Relaxed structures from a DFT study of these cases:
- dicarbonyl(methylcyclopentadienyl)(nitrosyl)molybdenum adsorbed on a full inhibitor layer of (dimethylamino)trimethylsilane (bound by SiMe3(NMe2) + H* → SiC3H9* + C2H7N; 2.7 per nm²) on amorphous Al2O3 with 7.2 OH per nm²
- the reaction O-H* + Mo(MeCp)(CO)2(NO) → O-Mo(CO)2(NO)* + MeCpH (Mo(MeCp)(CO)2(NO) = dicarbonyl(methylcyclopentadienyl)(nitrosyl)molybdenum) at a full inhibitor layer of (dimethylamino)trimethylsilane (bound by SiMe3(NMe2) + H* → SiC3H9* + C2H7N; 2.7 per nm²) on amorphous Al2O3 with 7.2 OH per nm²
- the reaction Mo(MeCp)(CO)2(NO) → Mo(MeCp)(CO)(NO)* + CO (Mo(MeCp)(CO)2(NO) = dicarbonyl(methylcyclopentadienyl)(nitrosyl)molybdenum) at a full inhibitor layer of (dimethylamino)trimethylsilane (bound by SiMe3(NMe2) + H* → SiC3H9* + C2H7N; 2.7 per nm²) on amorphous Al2O3 with 7.2 OH per nm²
- the reaction O-[C3H9Si]* + Mo(MeCp)(CO)2(NO) → O-Mo(CO)2(NO)* + [C3H9Si]MeCp (Mo(MeCp)(CO)2(NO) = dicarbonyl(methylcyclopentadienyl)(nitrosyl)molybdenum) at a full inhibitor layer of (dimethylamino)trimethylsilane (bound by SiMe3(NMe2) + H* → SiC3H9* + C2H7N; 2.7 per nm²) on amorphous Al2O3 with 7.2 OH per nm²
- dicarbonyl(methylcyclopentadienyl)(nitrosyl)molybdenum adsorbed on a full inhibitor layer of (dimethylamino)trimethylsilane (bound by SiMe3(NMe2) + H* → SiC3H9* + C2H7N; 2.7 per nm²), less one molecule per cell, on amorphous Al2O3 with 7.2 OH per nm²
- the reaction Mo(MeCp)(CO)2(NO) → Mo(MeCp)(CO)(NO)* + CO (Mo(MeCp)(CO)2(NO) = dicarbonyl(methylcyclopentadienyl)(nitrosyl)molybdenum) at a full inhibitor layer of (dimethylamino)trimethylsilane (bound by SiMe3(NMe2) + H* → SiC3H9* + C2H7N; 2.7 per nm²), less one molecule per cell, on amorphous Al2O3 with 7.2 OH per nm²
- the reaction O-H* + Mo(MeCp)(CO)2(NO) → O-Mo(CO)2(NO)* + MeCpH (Mo(MeCp)(CO)2(NO) = dicarbonyl(methylcyclopentadienyl)(nitrosyl)molybdenum) at a full inhibitor layer of (dimethylamino)trimethylsilane (bound by SiMe3(NMe2) + H* → SiC3H9* + C2H7N; 2.7 per nm²), less one molecule per cell, on amorphous Al2O3 with 7.2 OH per nm²
- the reaction O-[C3H9Si]* + Mo(MeCp)(CO)2(NO) → O-Mo(CO)2(NO)* + [C3H9Si]MeCp (Mo(MeCp)(CO)2(NO) = dicarbonyl(methylcyclopentadienyl)(nitrosyl)molybdenum) at a full inhibitor layer of (dimethylamino)trimethylsilane (bound by SiMe3(NMe2) + H* → SiC3H9* + C2H7N; 2.7 per nm²), less one molecule per cell, on amorphous Al2O3 with 7.2 OH per nm²

They can include metastable forms and reference structures, such as a clean host or a free molecule. Learned potentials proposed many of the starting structures, and made any amorphous part.

A slab (Al36C6H30O61Si2), relaxed in r2SCAN+rVV10 with the first 52 atoms held:
135
Lattice="10.3634 0 0 -0.0736 10.699 0 0 0 27.5" pbc="T T F"
H 0.559 4.656 6
H 9.607 0.713 6.199
H 5.632 10.403 6.731
O 0.467 5.129 6.829
O 9.748 10.666 6.761
H 9.216 6.821 7.071
O 5.081 10.394 7.52
H 5.85 3.325 7.611
H 1.074 0.032 7.696
O 8.667 6.339 7.703
O 9.895 2.857 7.856
O 7.309 9.059 7.923
O 7.394 1.112 8.008
O 5.21 2.731 8.013
O 2.407 3.369 8.13
Al 9.449 4.684 8.081
Al 1.776 5.05 8.104
O 2.843 6.349 8.106
Al 8.641 10.293 8.097
O 1.708 0.529 8.281
Al 1.059 2.227 8.485
Al 5.694 1.061 8.626
O 7.882 4.029 8.639
O 9.609 8.793 8.656
Al 8.473 2.212 8.85
Al 5.698 9.097 8.78
Al 8.071 7.672 8.858
O 3.776 9.044 9.201
Al 3.864 3.176 9.336
O 0.419 4.942 9.326
O 9.387 0.712 9.424
Al 3.141 7.388 9.432
O 4.031 1.361 9.509
O 6.329 7.542 9.528
Al 2.936 10.63 9.5
O 5.972 10.427 9.972
Al 6.879 4.149 10.114
O 0.801 2.328 10.245
O 5.134 4.168 10.174
Al 10.305 8.272 10.16
O 1.593 7.613 10.329
O 9.011 7.104 10.36
O 7.605 2.534 10.503
O 2.728 4.054 10.619
Al 0.226 0.58 10.739
O 4.096 6.629 10.674
Al 0.954 4.024 10.781
O 1.936 10.629 10.955
O 7.274 5.504 11.122
Al 5.875 6.843 11.183
O 9.971 9.604 11.252
Al 4.009 4.947 11.604
Al 5.879 10.122 11.643
Al 8.892 5.927 11.702
O 10.067 4.554 11.955
Al 8.006 1.816 12.092
Al 1.995 7.278 12.081
O 9.728 1.313 12.203
O 6.369 8.454 12.197
O 4.381 10.546 12.505
O 6.874 0.553 12.585
O 2.477 5.65 12.566
O 5.237 5.973 12.618
O 0.286 7.441 12.673
Al 2.548 10.398 12.687
O 4.49 3.602 12.81
Al 10.099 9.143 12.902
O 2.754 8.529 13.07
O 7.603 3.118 13.174
O 2.299 1.443 13.3
O 8.628 5.937 13.507
O 0.893 10.239 13.524
Al 0.379 1.226 13.716
Al 3.506 2.548 13.798
Al 6.013 3.341 13.809
Al 9.706 4.351 13.827
Al 7.074 8.519 13.876
Al 5.36 0.232 14.046
O 8.825 8.621 13.965
Al 2.26 5.392 14.3
Al 5.146 6.152 14.321
O 0.218 2.89 14.361
O 5.058 1.913 14.5
O 0.56 5.529 14.54
Al 9.962 7.055 14.451
O 2.583 3.711 14.808
O 6.502 7.152 14.802
O 6.623 9.994 14.798
O 9.433 0.839 14.947
H 1.625 3.338 14.852
O 6.039 4.725 14.93
O 3.502 6.544 14.875
Al 2.862 8.338 14.94
O 3.886 10.001 14.915
Al 7.654 5.632 15.09
O 0.999 8.054 15.187
O 8.65 4.163 15.345
Al 8.042 10.658 15.694
Al 9.252 2.517 15.767
O 8.862 6.76 15.938
H 3.917 10.062 15.887
H 0.836 8.375 16.083
O 7.623 1.612 16.292
H 8.555 7.6 16.332
O 3.099 8.556 16.687
O 8.46 9.475 16.878
H 7.041 1.871 17.007
H 0.615 5.6 17.125
O 10.17 2.568 17.225
H 3.052 7.796 17.268
H 2.076 4.698 17.579
H 0.646 0.304 17.933
C 1.102 5.049 17.934
H 1.105 9.316 18.007
H 8.218 4.768 18.233
Si 9.004 9.559 18.436
Si 0.031 3.6 18.46
C 0.435 10.053 18.459
H 9.36 7.119 18.662
H 1.276 5.737 18.767
H 8.295 1.134 18.987
C 8.732 4.245 19.044
H 7.74 7.56 19.204
C 8.787 7.876 19.202
H 6.924 10.649 19.259
C 8.071 0.134 19.364
H 8.09 3.429 19.385
H 0.78 10.198 19.487
H 1.818 2.276 19.564
C 0.869 2.716 19.877
H 8.831 4.95 19.873
H 9.136 7.875 20.238
H 0.244 1.91 20.268
H 8.303 0.128 20.432
H 1.074 3.408 20.698

A slab (Al36C14H37MoNO64Si2), relaxed in r2SCAN+rVV10 with the first 52 atoms held:
155
Lattice="10.3634 0 0 -0.0736 10.699 0 0 0 30" pbc="T T F"
H 0.559 4.656 6
H 9.607 0.713 6.199
H 5.632 10.403 6.731
O 0.467 5.129 6.829
O 9.748 10.666 6.761
H 9.216 6.821 7.071
O 5.081 10.394 7.52
H 5.85 3.325 7.611
H 1.074 0.032 7.696
O 8.667 6.339 7.703
O 9.895 2.857 7.856
O 7.309 9.059 7.923
O 7.394 1.112 8.008
O 5.21 2.731 8.013
O 2.407 3.369 8.13
Al 9.449 4.684 8.081
Al 1.776 5.05 8.104
O 2.843 6.349 8.106
Al 8.641 10.293 8.097
O 1.708 0.529 8.281
Al 1.059 2.227 8.485
Al 5.694 1.061 8.626
O 7.882 4.029 8.639
O 9.609 8.793 8.656
Al 8.473 2.212 8.85
Al 5.698 9.097 8.78
Al 8.071 7.672 8.858
O 3.776 9.044 9.201
Al 3.864 3.176 9.336
O 0.419 4.942 9.326
O 9.387 0.712 9.424
Al 3.141 7.388 9.432
O 4.031 1.361 9.509
O 6.329 7.542 9.528
Al 2.936 10.63 9.5
O 5.972 10.427 9.972
Al 6.879 4.149 10.114
O 0.801 2.328 10.245
O 5.134 4.168 10.174
Al 10.305 8.272 10.16
O 1.593 7.613 10.329
O 9.011 7.104 10.36
O 7.605 2.534 10.503
O 2.728 4.054 10.619
Al 0.226 0.58 10.739
O 4.096 6.629 10.674
Al 0.954 4.024 10.781
O 1.936 10.629 10.955
O 7.274 5.504 11.122
Al 5.875 6.843 11.183
O 9.971 9.604 11.252
Al 4.009 4.947 11.604
Al 5.877 10.129 11.649
Al 8.888 5.929 11.718
O 10.058 4.55 11.951
Al 8.017 1.826 12.097
Al 2.004 7.275 12.074
O 9.731 1.303 12.213
O 6.374 8.463 12.196
O 2.473 5.639 12.542
O 6.858 0.577 12.589
O 5.235 5.961 12.603
O 4.383 10.53 12.562
O 0.303 7.45 12.66
Al 2.54 10.395 12.682
O 4.509 3.58 12.806
Al 10.115 9.145 12.895
O 2.769 8.528 13.072
O 7.65 3.12 13.21
O 2.31 1.431 13.324
O 8.634 5.957 13.521
O 0.9 10.242 13.528
Al 0.376 1.237 13.731
Al 3.524 2.538 13.802
Al 6.038 3.344 13.814
Al 9.625 4.381 13.85
Al 7.103 8.506 13.871
O 8.848 8.642 13.96
Al 5.397 0.221 14.067
Al 2.253 5.36 14.264
Al 5.173 6.134 14.302
O 0.184 2.916 14.359
Al 9.952 7.046 14.417
O 5.066 1.894 14.523
O 0.567 5.539 14.535
H 1.602 3.331 14.822
O 2.571 3.692 14.796
O 3.503 6.515 14.821
O 6.501 7.16 14.782
O 6.666 9.994 14.804
O 6.013 4.705 14.933
Al 2.887 8.275 14.927
O 9.497 0.832 15.004
O 3.936 9.841 15.038
O 1.028 8.086 15.192
O 8.646 4.205 15.432
Al 7.587 5.668 15.411
Al 8.064 10.685 15.719
Al 9.27 2.546 15.796
H 0.695 8.724 15.836
O 8.949 6.837 15.932
H 4.079 9.969 15.988
O 7.674 1.643 16.287
H 8.67 7.668 16.358
O 3.055 8.104 16.817
H 6.962 1.961 16.853
O 8.526 9.509 16.908
H 0.445 5.635 17.021
H 2.415 7.412 17.033
O 10.233 2.599 17.235
O 6.845 5.965 17.229
H 2.056 4.949 17.351
N 5.92 6.771 17.429
C 5.388 3.251 17.563
C 5.411 9.542 17.749
O 5.77 10.649 17.667
H 0.745 0.377 17.752
O 4.442 3.827 17.767
C 1.077 5.176 17.784
H 1.269 9.399 17.779
Mo 4.694 7.792 18.201
C 0.612 10.117 18.276
Si 0.241 3.621 18.435
Si 9.191 9.582 18.41
H 1.214 5.893 18.598
H 9.6 7.134 18.588
H 8.365 4.656 18.716
H 8.367 1.105 19.01
H 2.303 2.404 19.104
H 8.024 7.561 19.228
C 9.067 7.885 19.174
H 1.019 10.273 19.28
C 9.072 4.147 19.376
C 8.4 0.13 19.501
C 1.415 2.771 19.625
H 3.168 5.523 19.629
H 1.992 7.949 19.723
H 7.302 10.536 19.738
H 8.568 3.287 19.822
C 3.649 6.459 19.861
C 3.029 7.737 19.944
H 3.051 10.599 19.878
H 0.933 1.916 20.105
H 9.323 4.842 20.183
H 5.785 5.873 20.178
C 5.029 6.645 20.166
H 9.476 7.876 20.189
C 3.993 8.707 20.303
H 8.946 0.249 20.441
H 1.744 3.451 20.416
C 5.248 8.024 20.433
H 4.779 0.021 20.478
C 3.773 10.162 20.567
H 6.179 8.48 20.735
H 3.392 10.31 21.582

A slab (Al36C13H37MoNO63Si2), relaxed in r2SCAN+rVV10 with the first 52 atoms held:
153
Lattice="10.3634 0 0 -0.0736 10.699 0 0 0 30" pbc="T T F"
H 0.559 4.656 6
H 9.607 0.713 6.199
H 5.632 10.403 6.731
O 0.467 5.129 6.829
O 9.748 10.666 6.761
H 9.216 6.821 7.071
O 5.081 10.394 7.52
H 5.85 3.325 7.611
H 1.074 0.032 7.696
O 8.667 6.339 7.703
O 9.895 2.857 7.856
O 7.309 9.059 7.923
O 7.394 1.112 8.008
O 5.21 2.731 8.013
O 2.407 3.369 8.13
Al 9.449 4.684 8.081
Al 1.776 5.05 8.104
O 2.843 6.349 8.106
Al 8.641 10.293 8.097
O 1.708 0.529 8.281
Al 1.059 2.227 8.485
Al 5.694 1.061 8.626
O 7.882 4.029 8.639
O 9.609 8.793 8.656
Al 8.473 2.212 8.85
Al 5.698 9.097 8.78
Al 8.071 7.672 8.858
O 3.776 9.044 9.201
Al 3.864 3.176 9.336
O 0.419 4.942 9.326
O 9.387 0.712 9.424
Al 3.141 7.388 9.432
O 4.031 1.361 9.509
O 6.329 7.542 9.528
Al 2.936 10.63 9.5
O 5.972 10.427 9.972
Al 6.879 4.149 10.114
O 0.801 2.328 10.245
O 5.134 4.168 10.174
Al 10.305 8.272 10.16
O 1.593 7.613 10.329
O 9.011 7.104 10.36
O 7.605 2.534 10.503
O 2.728 4.054 10.619
Al 0.226 0.58 10.739
O 4.096 6.629 10.674
Al 0.954 4.024 10.781
O 1.936 10.629 10.955
O 7.274 5.504 11.122
Al 5.875 6.843 11.183
O 9.971 9.604 11.252
Al 4.009 4.947 11.604
Al 5.877 10.127 11.649
Al 8.887 5.928 11.718
O 10.058 4.55 11.951
Al 8.016 1.825 12.097
Al 2.004 7.276 12.074
O 9.731 1.304 12.212
O 6.376 8.463 12.195
O 2.472 5.64 12.54
O 6.86 0.574 12.589
O 5.234 5.964 12.603
O 4.383 10.529 12.56
O 0.303 7.452 12.661
Al 2.54 10.395 12.681
O 4.51 3.583 12.809
Al 10.115 9.146 12.895
O 2.767 8.529 13.072
O 7.651 3.117 13.213
O 2.311 1.431 13.324
O 8.635 5.957 13.52
O 0.899 10.244 13.53
Al 0.377 1.24 13.729
Al 3.527 2.538 13.804
Al 6.038 3.342 13.821
Al 9.625 4.381 13.849
Al 7.104 8.503 13.869
O 8.849 8.644 13.964
Al 5.397 0.217 14.066
Al 2.254 5.361 14.262
Al 5.176 6.131 14.303
O 0.185 2.917 14.36
Al 9.954 7.046 14.417
O 5.068 1.89 14.519
O 0.568 5.538 14.533
H 1.6 3.332 14.816
O 2.569 3.692 14.792
O 3.505 6.514 14.822
O 6.503 7.159 14.783
O 6.667 9.991 14.804
O 6.019 4.706 14.933
Al 2.892 8.273 14.926
O 9.488 0.84 14.998
O 3.947 9.833 15.038
O 1.034 8.083 15.193
O 8.647 4.204 15.433
Al 7.586 5.667 15.413
Al 8.069 10.674 15.713
Al 9.27 2.547 15.795
H 0.703 8.714 15.845
O 8.953 6.833 15.932
H 4.11 9.942 15.988
O 7.665 1.634 16.291
H 8.673 7.663 16.359
O 3.064 8.105 16.818
H 6.982 1.875 16.917
O 8.535 9.509 16.908
H 0.516 5.603 16.989
H 2.434 7.405 17.035
O 10.225 2.59 17.24
O 6.849 5.979 17.234
H 2.115 4.897 17.346
N 5.934 6.794 17.43
H 0.762 0.373 17.741
O 5.783 10.675 17.684
C 1.133 5.144 17.765
H 1.289 9.396 17.764
C 5.421 9.567 17.759
Mo 4.707 7.815 18.203
C 0.631 10.112 18.263
Si 0.27 3.61 18.43
Si 9.212 9.576 18.405
H 1.273 5.87 18.572
H 9.629 7.129 18.572
H 8.417 4.687 18.736
H 8.418 1.104 19.035
H 2.332 2.381 19.081
H 8.055 7.548 19.222
C 9.096 7.876 19.164
H 1.04 10.267 19.266
C 9.124 4.168 19.388
C 8.43 0.12 19.509
C 1.446 2.748 19.608
H 3.216 5.513 19.625
H 2.008 7.923 19.732
H 7.327 10.539 19.735
H 8.609 3.318 19.843
C 3.686 6.455 19.859
C 3.049 7.724 19.949
H 3.032 10.591 19.919
H 0.966 1.891 20.087
H 9.397 4.859 20.19
H 5.829 5.896 20.165
C 5.064 6.658 20.161
H 9.51 7.865 20.177
C 4.001 8.705 20.314
H 1.781 3.424 20.4
C 5.265 8.038 20.435
H 4.765 0.023 20.506
H 8.973 0.215 20.454
C 3.765 10.153 20.596
H 6.19 8.505 20.737
H 3.394 10.283 21.617

A slab (Al36C6H30O61Si2), relaxed in r2SCAN+rVV10 with the first 52 atoms held:
135
Lattice="10.3634 0 0 -0.0736 10.699 0 0 0 27.5" pbc="T T F"
H 0.559 4.656 6
H 9.607 0.713 6.199
H 5.632 10.403 6.731
O 0.467 5.129 6.829
O 9.748 10.666 6.761
H 9.216 6.821 7.071
O 5.081 10.394 7.52
H 5.85 3.325 7.611
H 1.074 0.032 7.696
O 8.667 6.339 7.703
O 9.895 2.857 7.856
O 7.309 9.059 7.923
O 7.394 1.112 8.008
O 5.21 2.731 8.013
O 2.407 3.369 8.13
Al 9.449 4.684 8.081
Al 1.776 5.05 8.104
O 2.843 6.349 8.106
Al 8.641 10.293 8.097
O 1.708 0.529 8.281
Al 1.059 2.227 8.485
Al 5.694 1.061 8.626
O 7.882 4.029 8.639
O 9.609 8.793 8.656
Al 8.473 2.212 8.85
Al 5.698 9.097 8.78
Al 8.071 7.672 8.858
O 3.776 9.044 9.201
Al 3.864 3.176 9.336
O 0.419 4.942 9.326
O 9.387 0.712 9.424
Al 3.141 7.388 9.432
O 4.031 1.361 9.509
O 6.329 7.542 9.528
Al 2.936 10.63 9.5
O 5.972 10.427 9.972
Al 6.879 4.149 10.114
O 0.801 2.328 10.245
O 5.134 4.168 10.174
Al 10.305 8.272 10.16
O 1.593 7.613 10.329
O 9.011 7.104 10.36
O 7.605 2.534 10.503
O 2.728 4.054 10.619
Al 0.226 0.58 10.739
O 4.096 6.629 10.674
Al 0.954 4.024 10.781
O 1.936 10.629 10.955
O 7.274 5.504 11.122
Al 5.875 6.843 11.183
O 9.971 9.604 11.252
Al 4.009 4.947 11.604
Al 5.879 10.122 11.643
Al 8.892 5.928 11.702
O 10.067 4.554 11.955
Al 8.006 1.815 12.092
Al 1.995 7.278 12.082
O 9.728 1.312 12.203
O 6.369 8.454 12.197
O 4.382 10.546 12.505
O 6.874 0.552 12.585
O 2.477 5.65 12.566
O 5.237 5.973 12.618
O 0.286 7.442 12.673
Al 2.548 10.397 12.687
O 4.49 3.602 12.81
Al 10.099 9.143 12.902
O 2.754 8.529 13.07
O 7.603 3.118 13.174
O 2.299 1.442 13.3
O 8.628 5.938 13.507
O 0.894 10.239 13.524
Al 0.379 1.226 13.716
Al 3.506 2.548 13.799
Al 6.013 3.341 13.809
Al 9.706 4.352 13.826
Al 7.075 8.519 13.876
Al 5.36 0.232 14.046
O 8.825 8.621 13.965
Al 2.26 5.392 14.3
Al 5.145 6.152 14.321
O 0.219 2.891 14.36
O 5.058 1.913 14.5
O 0.56 5.529 14.541
Al 9.962 7.056 14.451
O 2.582 3.711 14.808
O 6.502 7.152 14.801
O 6.624 9.994 14.799
O 9.434 0.839 14.948
H 1.624 3.338 14.85
O 6.039 4.725 14.93
O 3.502 6.543 14.875
Al 2.862 8.337 14.94
O 3.886 10.001 14.916
Al 7.654 5.633 15.089
O 0.999 8.054 15.188
O 8.65 4.164 15.343
Al 8.043 10.658 15.694
Al 9.252 2.517 15.766
O 8.862 6.76 15.938
H 3.917 10.061 15.887
H 0.836 8.374 16.084
O 7.623 1.613 16.29
H 8.555 7.599 16.333
O 3.099 8.555 16.688
O 8.462 9.477 16.881
H 7.032 1.876 16.996
H 0.639 5.603 17.133
O 10.17 2.573 17.223
H 3.053 7.795 17.269
H 2.082 4.677 17.593
H 0.638 0.341 17.922
C 1.112 5.043 17.944
H 1.122 9.36 17.972
H 8.239 4.828 18.193
Si 9.022 9.566 18.433
C 0.447 10.084 18.439
Si 0.016 3.608 18.458
H 9.411 7.13 18.652
H 1.292 5.727 18.779
H 8.277 1.128 18.994
C 8.712 4.27 19.006
H 7.795 7.55 19.217
C 8.837 7.88 19.199
H 8.042 3.456 19.296
H 6.936 10.617 19.288
C 8.08 0.123 19.374
H 0.801 10.222 19.465
H 1.772 2.276 19.605
C 0.818 2.725 19.895
H 8.794 4.946 19.859
H 9.2 7.883 20.23
H 0.18 1.925 20.277
H 8.33 0.124 20.438
H 1.011 3.419 20.718

A slab (Al36C14H37MoNO64Si2), relaxed in r2SCAN+rVV10 with the first 52 atoms held:
155
Lattice="10.3634 0 0 -0.0736 10.699 0 0 0 30" pbc="T T F"
H 0.559 4.656 6
H 9.607 0.713 6.199
H 5.632 10.403 6.731
O 0.467 5.129 6.829
O 9.748 10.666 6.761
H 9.216 6.821 7.071
O 5.081 10.394 7.52
H 5.85 3.325 7.611
H 1.074 0.032 7.696
O 8.667 6.339 7.703
O 9.895 2.857 7.856
O 7.309 9.059 7.923
O 7.394 1.112 8.008
O 5.21 2.731 8.013
O 2.407 3.369 8.13
Al 9.449 4.684 8.081
Al 1.776 5.05 8.104
O 2.843 6.349 8.106
Al 8.641 10.293 8.097
O 1.708 0.529 8.281
Al 1.059 2.227 8.485
Al 5.694 1.061 8.626
O 7.882 4.029 8.639
O 9.609 8.793 8.656
Al 8.473 2.212 8.85
Al 5.698 9.097 8.78
Al 8.071 7.672 8.858
O 3.776 9.044 9.201
Al 3.864 3.176 9.336
O 0.419 4.942 9.326
O 9.387 0.712 9.424
Al 3.141 7.388 9.432
O 4.031 1.361 9.509
O 6.329 7.542 9.528
Al 2.936 10.63 9.5
O 5.972 10.427 9.972
Al 6.879 4.149 10.114
O 0.801 2.328 10.245
O 5.134 4.168 10.174
Al 10.305 8.272 10.16
O 1.593 7.613 10.329
O 9.011 7.104 10.36
O 7.605 2.534 10.503
O 2.728 4.054 10.619
Al 0.226 0.58 10.739
O 4.096 6.629 10.674
Al 0.954 4.024 10.781
O 1.936 10.629 10.955
O 7.274 5.504 11.122
Al 5.875 6.843 11.183
O 9.971 9.604 11.252
Al 4.009 4.947 11.604
Al 5.874 10.116 11.632
Al 8.895 5.92 11.701
O 10.067 4.543 11.96
Al 8.009 1.818 12.095
Al 1.998 7.289 12.077
O 9.727 1.3 12.225
O 6.371 8.456 12.192
O 4.384 10.571 12.472
O 6.865 0.554 12.586
O 2.478 5.664 12.566
O 5.237 5.973 12.616
O 0.287 7.439 12.667
Al 2.557 10.412 12.682
O 4.485 3.603 12.813
Al 10.107 9.146 12.903
O 2.753 8.545 13.058
O 7.601 3.117 13.181
O 2.293 1.451 13.305
O 8.623 5.927 13.504
O 0.906 10.232 13.535
Al 0.376 1.211 13.757
Al 3.501 2.552 13.812
Al 6.006 3.345 13.814
Al 9.694 4.332 13.843
Al 7.082 8.522 13.868
Al 5.417 0.255 13.997
O 8.833 8.608 13.96
Al 2.249 5.431 14.297
Al 5.137 6.165 14.315
O 0.177 2.867 14.406
Al 9.954 7.045 14.432
O 5.059 1.912 14.496
O 0.545 5.515 14.547
O 2.599 3.759 14.798
O 6.501 7.156 14.788
O 3.974 9.959 14.846
O 6.65 9.991 14.794
H 1.679 3.37 14.934
O 6.023 4.734 14.93
O 3.5 6.583 14.876
Al 2.855 8.371 14.935
O 9.46 0.777 15.016
Al 7.64 5.63 15.082
O 1.003 8.019 15.17
O 8.632 4.168 15.363
Al 9.209 2.495 15.78
H 4.019 10.084 15.808
Al 8.028 10.643 15.753
O 8.838 6.777 15.924
H 0.917 8.17 16.121
O 7.567 1.616 16.212
H 8.503 7.619 16.286
O 2.259 1.606 16.489
O 2.966 8.61 16.699
H 6.971 1.838 16.93
H 4.708 6.977 16.991
O 8.321 9.45 16.99
C 2.507 0.702 17.161
O 9.969 2.504 17.331
H 10.167 5.652 17.277
H 1.385 4.941 17.617
H 5.97 8.002 17.682
H 0.769 9.763 17.844
C 5.324 7.145 17.875
C 0.399 5.155 18.041
H 5.957 6.262 18.025
H 0.611 7.975 18.041
C 4.838 0.059 18.123
O 5.808 0.7 18.144
Mo 3.064 9.87 18.178
H 7.63 4.28 18.315
H 2.6 6.398 18.482
C 0.363 8.951 18.463
Si 8.87 9.236 18.525
Si 9.982 3.548 18.571
H 8.3 6.82 18.693
H 0.524 5.831 18.889
C 4.43 7.335 19.041
H 8.97 0.923 19.06
C 8.221 3.874 19.144
C 3.311 6.383 19.315
C 8.208 7.695 19.338
H 3.666 5.346 19.376
H 7.729 2.959 19.483
H 0.77 8.99 19.478
C 8.62 0.029 19.578
H 1.695 2.765 19.639
H 7.176 7.767 19.679
N 2.967 0.09 19.768
H 7.56 0.159 19.798
C 0.66 2.883 19.972
H 8.176 4.598 19.962
C 4.44 8.267 20.036
H 8.829 7.506 20.221
H 5.183 9.041 20.175
H 0.327 1.916 20.348
H 9.083 10.652 20.527
C 2.711 6.867 20.593
O 2.881 0.626 20.807
H 0.669 3.579 20.816
C 3.376 7.964 20.998
H 1.868 6.403 21.084
H 3.172 8.554 21.882

A slab (Al36C8H29MoNO64Si2), relaxed in r2SCAN+rVV10 with the first 52 atoms held:
141
Lattice="10.3634 0 0 -0.0736 10.699 0 0 0 30" pbc="T T F"
H 0.559 4.656 6
H 9.607 0.713 6.199
H 5.632 10.403 6.731
O 0.467 5.129 6.829
O 9.748 10.666 6.761
H 9.216 6.821 7.071
O 5.081 10.394 7.52
H 5.85 3.325 7.611
H 1.074 0.032 7.696
O 8.667 6.339 7.703
O 9.895 2.857 7.856
O 7.309 9.059 7.923
O 7.394 1.112 8.008
O 5.21 2.731 8.013
O 2.407 3.369 8.13
Al 9.449 4.684 8.081
Al 1.776 5.05 8.104
O 2.843 6.349 8.106
Al 8.641 10.293 8.097
O 1.708 0.529 8.281
Al 1.059 2.227 8.485
Al 5.694 1.061 8.626
O 7.882 4.029 8.639
O 9.609 8.793 8.656
Al 8.473 2.212 8.85
Al 5.698 9.097 8.78
Al 8.071 7.672 8.858
O 3.776 9.044 9.201
Al 3.864 3.176 9.336
O 0.419 4.942 9.326
O 9.387 0.712 9.424
Al 3.141 7.388 9.432
O 4.031 1.361 9.509
O 6.329 7.542 9.528
Al 2.936 10.63 9.5
O 5.972 10.427 9.972
Al 6.879 4.149 10.114
O 0.801 2.328 10.245
O 5.134 4.168 10.174
Al 10.305 8.272 10.16
O 1.593 7.613 10.329
O 9.011 7.104 10.36
O 7.605 2.534 10.503
O 2.728 4.054 10.619
Al 0.226 0.58 10.739
O 4.096 6.629 10.674
Al 0.954 4.024 10.781
O 1.936 10.629 10.955
O 7.274 5.504 11.122
Al 5.875 6.843 11.183
O 9.971 9.604 11.252
Al 4.009 4.947 11.604
Al 5.874 10.114 11.635
Al 8.894 5.923 11.701
O 10.061 4.543 11.951
Al 8.009 1.817 12.093
Al 1.994 7.281 12.076
O 9.727 1.303 12.219
O 6.372 8.457 12.202
O 4.38 10.553 12.489
O 6.86 0.559 12.58
O 2.481 5.659 12.565
O 5.239 5.975 12.619
O 0.281 7.435 12.658
Al 2.548 10.402 12.682
O 4.496 3.596 12.808
Al 10.1 9.14 12.901
O 2.746 8.539 13.061
O 7.611 3.118 13.18
O 2.306 1.431 13.322
O 8.619 5.925 13.505
O 0.893 10.231 13.533
Al 0.374 1.215 13.747
Al 3.511 2.547 13.808
Al 6.016 3.344 13.811
Al 9.692 4.326 13.828
Al 7.082 8.525 13.884
Al 5.405 0.246 14.005
O 8.832 8.602 13.96
Al 2.255 5.415 14.3
Al 5.149 6.161 14.322
O 0.208 2.877 14.385
Al 9.954 7.036 14.425
O 5.068 1.906 14.497
O 0.548 5.51 14.52
O 2.596 3.738 14.783
O 6.506 7.158 14.81
O 6.654 10.013 14.794
H 1.657 3.353 14.881
O 6.039 4.73 14.928
O 3.509 6.568 14.87
Al 2.857 8.333 14.929
O 3.973 9.919 14.887
O 9.452 0.821 15.006
Al 7.654 5.626 15.095
O 1.004 8.009 15.161
O 8.647 4.161 15.359
Al 8.031 10.677 15.747
Al 9.263 2.523 15.812
H 4.041 10.056 15.844
O 8.869 6.758 15.938
H 0.924 8.101 16.12
O 7.635 1.63 16.33
H 8.541 7.606 16.292
O 2.927 8.505 16.719
O 2.548 1.734 16.832
O 8.362 9.465 16.929
H 0.782 5.6 17.001
H 7.061 1.844 17.067
O 10.154 2.601 17.285
H 2.219 4.601 17.305
C 2.638 0.742 17.416
C 1.316 5.022 17.758
H 0.665 9.46 17.956
H 0.289 7.7 18.055
O 5.837 0.253 18.23
Mo 2.942 9.708 18.181
C 4.731 10.422 18.249
H 8.446 4.89 18.337
Si 0.218 3.664 18.437
C 0.154 8.67 18.537
Si 8.734 9.283 18.515
H 1.637 5.702 18.553
H 7.629 7.072 18.731
H 9.304 0.965 18.873
C 9.03 4.44 19.145
H 6.553 8.387 19.215
C 7.584 8.025 19.261
C 8.797 0.188 19.453
H 2.175 2.543 19.492
H 0.56 8.619 19.55
H 8.403 3.692 19.639
H 7.789 0.533 19.681
C 1.168 2.822 19.811
H 9.248 5.225 19.874
N 2.678 10.337 19.902
H 0.673 1.921 20.176
H 7.822 7.829 20.309
H 9.333 0.073 20.4
H 1.277 3.501 20.661
O 2.461 10.62 21.016
